Relaxed structures from a DFT study of SiHBr adsorbed on Si-terminated TaSi2(10-12)

They can include metastable forms and reference structures, such as a clean host or a free molecule. Learned potentials proposed many of the starting structures, and made any amorphous part.

A slab (BrHSi61Ta27), relaxed in rev-vdW-DF2 with the first 45 atoms held:
90
Lattice="14.3049 0 0 -4.6427 10.6756 0 0 0 22.5" pbc="T T F"
Si 10.787 1.638 6
Si 6.519 2.264 6.038
Si -0.298 5.197 6
Si 9.74 5.822 6.038
Si 2.923 8.755 6
Si -1.344 9.381 6.038
Si 13.721 0.529 6.488
Si 2.636 4.087 6.488
Si 5.857 7.646 6.488
Ta 8.317 0.564 6.88
Si 4.068 1.101 6.86
Ta 11.538 4.123 6.88
Si 7.289 4.66 6.86
Ta 0.454 7.681 6.88
Si 10.509 8.218 6.86
Ta 0.257 3.004 7.31
Ta 3.478 6.563 7.31
Ta 6.698 10.121 7.31
Ta 1.67 0.107 7.74
Ta 4.891 3.665 7.74
Ta 8.112 7.224 7.74
Si 9.069 3.049 7.759
Si -2.015 6.607 7.759
Si 1.205 10.166 7.759
Si 12.182 1.921 8.132
Si 1.098 5.48 8.132
Si 4.319 9.038 8.132
Si 6.761 2.045 8.581
Si 2.493 2.671 8.62
Si 9.981 5.604 8.581
Si 5.714 6.229 8.62
Si -1.103 9.162 8.581
Si 8.935 9.788 8.62
Si 9.695 0.936 9.069
Si -1.389 4.494 9.069
Si 1.831 8.053 9.069
Si 0.042 1.508 9.442
Si 3.263 5.067 9.442
Si 6.483 8.625 9.442
Ta 4.291 0.971 9.461
Ta 7.512 4.53 9.461
Ta 10.733 8.088 9.461
Ta 10.536 3.411 9.891
Ta -0.548 6.97 9.891
Ta 2.672 10.528 9.891
Ta 11.948 0.508 10.299
Si 5.043 3.445 10.325
Ta 0.851 4.066 10.289
Si 8.281 7.01 10.313
Ta 4.095 7.627 10.33
Si -2.821 10.558 10.31
Si 8.18 2.323 10.699
Si 11.395 5.883 10.698
Si 0.317 9.442 10.697
Si 2.695 2.447 11.214
Si 12.774 3.073 11.165
Si 5.991 6.024 11.184
Si 1.698 6.635 11.172
Si 4.897 10.204 11.182
Si 9.15 9.576 11.266
Si 5.638 1.36 11.736
Si -2.217 8.474 11.712
Si 8.85 4.897 11.754
Ta 0.285 1.407 12.023
Ta 6.726 8.559 12.003
Ta 3.528 4.962 12.076
Si 10.407 1.923 12.196
Si -0.683 5.478 12.194
Si 2.515 9.042 12.198
Ta 3.311 0.218 12.382
Ta 6.518 3.78 12.44
Ta 9.769 7.341 12.403
Ta 7.915 0.902 12.835
Ta 11.126 4.469 12.839
Ta 0.047 8.019 12.836
Si 12.202 0.279 12.942
Si 1.139 3.821 12.926
Si 4.358 7.481 12.969
Si 4.015 2.621 13.261
Si 7.362 6.349 13.259
Si -3.708 9.776 13.253
Si 12.765 2.648 13.568
Si 8.891 3.265 13.63
Si 1.675 6.2 13.588
Si -2.213 6.862 13.61
Si 4.919 9.79 13.612
Si 1.006 10.406 13.62
Si 5.288 5.348 14.064
H 6.033 3.744 14.265
Br 4.76 5.422 16.246

A slab (BrHSi61Ta27), relaxed in rev-vdW-DF2 with the first 45 atoms held:
90
Lattice="14.3049 0 0 -4.6427 10.6756 0 0 0 22.5" pbc="T T F"
Si 10.787 1.638 6
Si 6.519 2.264 6.038
Si -0.298 5.197 6
Si 9.74 5.822 6.038
Si 2.923 8.755 6
Si -1.344 9.381 6.038
Si 13.721 0.529 6.488
Si 2.636 4.087 6.488
Si 5.857 7.646 6.488
Ta 8.317 0.564 6.88
Si 4.068 1.101 6.86
Ta 11.538 4.123 6.88
Si 7.289 4.66 6.86
Ta 0.454 7.681 6.88
Si 10.509 8.218 6.86
Ta 0.257 3.004 7.31
Ta 3.478 6.563 7.31
Ta 6.698 10.121 7.31
Ta 1.67 0.107 7.74
Ta 4.891 3.665 7.74
Ta 8.112 7.224 7.74
Si 9.069 3.049 7.759
Si -2.015 6.607 7.759
Si 1.205 10.166 7.759
Si 12.182 1.921 8.132
Si 1.098 5.48 8.132
Si 4.319 9.038 8.132
Si 6.761 2.045 8.581
Si 2.493 2.671 8.62
Si 9.981 5.604 8.581
Si 5.714 6.229 8.62
Si -1.103 9.162 8.581
Si 8.935 9.788 8.62
Si 9.695 0.936 9.069
Si -1.389 4.494 9.069
Si 1.831 8.053 9.069
Si 0.042 1.508 9.442
Si 3.263 5.067 9.442
Si 6.483 8.625 9.442
Ta 4.291 0.971 9.461
Ta 7.512 4.53 9.461
Ta 10.733 8.088 9.461
Ta 10.536 3.411 9.891
Ta -0.548 6.97 9.891
Ta 2.672 10.528 9.891
Ta 11.949 0.512 10.299
Si 5.045 3.446 10.324
Ta 0.864 4.075 10.303
Si 8.271 7.01 10.312
Ta 4.094 7.626 10.297
Si -2.818 10.563 10.312
Si 8.185 2.325 10.695
Si 11.394 5.88 10.699
Si 0.314 9.442 10.694
Si 2.699 2.454 11.242
Si 12.776 3.084 11.172
Si 1.686 6.644 11.17
Si 4.904 10.201 11.171
Si 5.934 6.003 11.313
Si 9.145 9.579 11.259
Si 5.644 1.357 11.711
Si -2.213 8.485 11.714
Si 8.826 4.926 11.777
Ta 0.287 1.413 12.024
Ta 3.491 4.975 12.017
Ta 6.717 8.547 12.015
Si 10.419 1.913 12.185
Si -0.679 5.482 12.207
Si 2.528 9.037 12.194
Ta 3.327 0.231 12.39
Ta 9.781 7.35 12.387
Ta 6.544 3.745 12.451
Ta 7.913 0.906 12.834
Ta 11.122 4.473 12.848
Ta 0.048 8.039 12.839
Si 12.218 0.265 12.943
Si 1.132 3.836 12.949
Si 4.317 7.385 12.941
Si -3.718 9.786 13.248
Si 4.116 2.673 13.251
Si 7.408 6.394 13.313
Si 12.768 2.652 13.574
Si 8.908 3.242 13.62
Si 1.696 6.224 13.58
Si -2.208 6.874 13.61
Si 4.889 9.748 13.581
Si 1.011 10.428 13.622
Si 6.567 4.769 14.855
H 7.58 4.632 15.95
Br 4.766 5.564 16.028

A slab (BrHSi61Ta27), relaxed in rev-vdW-DF2 with the first 45 atoms held:
90
Lattice="14.3049 0 0 -4.6427 10.6756 0 0 0 22.5" pbc="T T F"
Si 10.787 1.638 6
Si 6.519 2.264 6.038
Si -0.298 5.197 6
Si 9.74 5.822 6.038
Si 2.923 8.755 6
Si -1.344 9.381 6.038
Si 13.721 0.529 6.488
Si 2.636 4.087 6.488
Si 5.857 7.646 6.488
Ta 8.317 0.564 6.88
Si 4.068 1.101 6.86
Ta 11.538 4.123 6.88
Si 7.289 4.66 6.86
Ta 0.454 7.681 6.88
Si 10.509 8.218 6.86
Ta 0.257 3.004 7.31
Ta 3.478 6.563 7.31
Ta 6.698 10.121 7.31
Ta 1.67 0.107 7.74
Ta 4.891 3.665 7.74
Ta 8.112 7.224 7.74
Si 9.069 3.049 7.759
Si -2.015 6.607 7.759
Si 1.205 10.166 7.759
Si 12.182 1.921 8.132
Si 1.098 5.48 8.132
Si 4.319 9.038 8.132
Si 6.761 2.045 8.581
Si 2.493 2.671 8.62
Si 9.981 5.604 8.581
Si 5.714 6.229 8.62
Si -1.103 9.162 8.581
Si 8.935 9.788 8.62
Si 9.695 0.936 9.069
Si -1.389 4.494 9.069
Si 1.831 8.053 9.069
Si 0.042 1.508 9.442
Si 3.263 5.067 9.442
Si 6.483 8.625 9.442
Ta 4.291 0.971 9.461
Ta 7.512 4.53 9.461
Ta 10.733 8.088 9.461
Ta 10.536 3.411 9.891
Ta -0.548 6.97 9.891
Ta 2.672 10.528 9.891
Ta 11.944 0.51 10.292
Ta 0.859 4.06 10.314
Si 8.269 6.998 10.313
Ta 4.089 7.629 10.299
Si -2.824 10.553 10.301
Si 5.058 3.453 10.362
Si 8.186 2.313 10.691
Si 11.404 5.884 10.695
Si 0.326 9.441 10.692
Si 2.766 2.467 11.161
Si 12.782 3.063 11.159
Si 5.952 6.019 11.217
Si 1.696 6.635 11.175
Si 4.908 10.19 11.164
Si 9.134 9.574 11.258
Si 5.63 1.369 11.724
Si 8.892 4.907 11.71
Si -2.216 8.459 11.714
Ta 0.304 1.394 12.042
Ta 3.501 4.957 12.04
Ta 6.72 8.524 12.035
Si 10.409 1.914 12.202
Si -0.698 5.502 12.192
Si 2.528 9.05 12.213
Ta 3.3 0.186 12.361
Ta 6.615 3.812 12.423
Ta 9.767 7.341 12.384
Ta 7.905 0.933 12.844
Ta 11.153 4.472 12.841
Ta 0.056 8.027 12.832
Si 12.229 0.292 12.932
Si 4.311 7.437 12.929
Si 1.117 3.845 12.968
Si 7.399 6.235 13.223
Si -3.717 9.744 13.244
Si 3.076 2.476 13.569
Si 12.851 2.712 13.571
Si 8.935 3.307 13.636
Si 1.69 6.211 13.604
Si -2.216 6.868 13.622
Si 4.941 9.826 13.58
Si 0.997 10.414 13.618
H 5.961 3.135 14.156
Si 4.704 4.155 14.175
Br 4.685 4.87 16.298

A slab (BrHSi61Ta27), relaxed in rev-vdW-DF2 with the first 45 atoms held:
90
Lattice="14.3049 0 0 -4.6427 10.6756 0 0 0 22.5" pbc="T T F"
Si 10.787 1.638 6
Si 6.519 2.264 6.038
Si -0.298 5.197 6
Si 9.74 5.822 6.038
Si 2.923 8.755 6
Si -1.344 9.381 6.038
Si 13.721 0.529 6.488
Si 2.636 4.087 6.488
Si 5.857 7.646 6.488
Ta 8.317 0.564 6.88
Si 4.068 1.101 6.86
Ta 11.538 4.123 6.88
Si 7.289 4.66 6.86
Ta 0.454 7.681 6.88
Si 10.509 8.218 6.86
Ta 0.257 3.004 7.31
Ta 3.478 6.563 7.31
Ta 6.698 10.121 7.31
Ta 1.67 0.107 7.74
Ta 4.891 3.665 7.74
Ta 8.112 7.224 7.74
Si 9.069 3.049 7.759
Si -2.015 6.607 7.759
Si 1.205 10.166 7.759
Si 12.182 1.921 8.132
Si 1.098 5.48 8.132
Si 4.319 9.038 8.132
Si 6.761 2.045 8.581
Si 2.493 2.671 8.62
Si 9.981 5.604 8.581
Si 5.714 6.229 8.62
Si -1.103 9.162 8.581
Si 8.935 9.788 8.62
Si 9.695 0.936 9.069
Si -1.389 4.494 9.069
Si 1.831 8.053 9.069
Si 0.042 1.508 9.442
Si 3.263 5.067 9.442
Si 6.483 8.625 9.442
Ta 4.291 0.971 9.461
Ta 7.512 4.53 9.461
Ta 10.733 8.088 9.461
Ta 10.536 3.411 9.891
Ta -0.548 6.97 9.891
Ta 2.672 10.528 9.891
Ta 11.95 0.508 10.303
Si 5.035 3.44 10.308
Ta 0.862 4.074 10.295
Si 8.269 7.003 10.311
Ta 4.085 7.633 10.303
Si -2.817 10.559 10.309
Si 8.175 2.305 10.734
Si 11.398 5.893 10.69
Si 0.311 9.449 10.697
Si 2.699 2.461 11.238
Si 12.784 3.075 11.164
Si 5.93 6.016 11.228
Si 1.693 6.638 11.167
Si 4.909 10.207 11.184
Si 9.15 9.576 11.256
Si 5.656 1.379 11.72
Si 8.867 4.921 11.724
Si -2.22 8.484 11.718
Ta 0.294 1.407 12.022
Ta 3.503 4.966 12.014
Ta 6.732 8.531 12.022
Si 10.426 1.904 12.212
Si -0.667 5.474 12.198
Si 2.567 9.008 12.193
Ta 3.319 0.242 12.39
Ta 6.527 3.818 12.434
Ta 9.767 7.35 12.395
Ta 11.167 4.488 12.816
Ta 0.045 8.005 12.827
Si 12.237 0.262 12.949
Ta 7.915 0.897 12.92
Si 1.143 3.807 12.939
Si 4.372 7.336 12.952
Si 7.354 6.272 13.227
Si 4.117 2.683 13.254
Si -3.727 9.786 13.255
Si 0.972 10.338 13.517
Si 12.78 2.65 13.565
Si 8.982 3.348 13.617
Si 1.655 6.172 13.569
Si -2.207 6.862 13.611
Si 4.916 9.716 13.569
Si 6.993 3.609 14.902
Br 7.361 1.358 15.718
H 6.994 4.351 16.204
